Relaxed surfaces of RhPdTe2 (P-3m1)

Miller indices refer to the conventional cell with roughly a = 4.1 Å, c = 5.7 Å. A slab's termination, or an adsorbate's site, needn't be the most stable one. Unless it was free, the lattice is the bulk crystal's, which may come from another functional.

A (10-10) slab (2 Pd, 2 Rh and 4 Te atoms), relaxed in RPBE:
8
Lattice="4.1792 0 0 0 5.7718 0 0 0 20.3722" pbc="T T F"
Te 0 4.436 7.305
Pd 2.09 2.9 8.459
Rh 2.09 5.717 8.554
Te 0 1.35 9.465
Te 2.09 4.422 10.907
Rh 0 0.055 11.818
Pd 0 2.872 11.913
Te 2.09 1.336 13.067

A (10-10) slab with OH added as an adsorbate (1 H, 1 O, 4 Pd, 4 Rh and 8 Te atoms), relaxed in RPBE with the first 8 atoms held:
18
Lattice="4.1792 5.7718 0 -4.1792 5.7718 0 0 0 20.3722" pbc="T T F"
Te 0 4.436 6.055
Te 0 10.208 6.055
Pd -2.09 2.9 7.209
Pd 2.09 2.9 7.209
Rh -2.09 5.717 7.304
Rh 2.09 5.717 7.304
Te 0 1.35 8.215
Te 0 7.122 8.215
Te -2.118 4.446 9.611
Te 2.132 4.444 9.616
Rh 0.01 0.071 10.549
Pd 0.019 8.656 10.605
Pd -0.004 2.867 10.664
Rh 0 5.812 10.67
Te 2.104 7.145 11.796
Te -2.086 7.157 11.795
O 0.088 4.449 12.312
H -0.782 4.45 12.75

A (10-10) slab with OH added as an adsorbate (1 H, 1 O, 4 Pd, 4 Rh and 8 Te atoms), relaxed in RPBE with the first 8 atoms held:
18
Lattice="4.1792 5.7718 0 -4.1792 5.7718 0 0 0 20.3722" pbc="T T F"
Te 0 4.436 6.055
Te 0 10.208 6.055
Pd -2.09 2.9 7.209
Pd 2.09 2.9 7.209
Rh -2.09 5.717 7.304
Rh 2.09 5.717 7.304
Te 0 1.35 8.215
Te 0 7.122 8.215
Te 2.09 4.434 9.65
Te -2.09 4.414 9.674
Rh -0.01 0.038 10.58
Rh 0.01 5.81 10.58
Pd 0.092 2.856 10.652
Pd -0.092 8.627 10.652
Te 2.09 7.115 11.79
Te -2.09 7.058 11.872
O 2.09 6.378 13.711
H 2.09 7.15 14.307
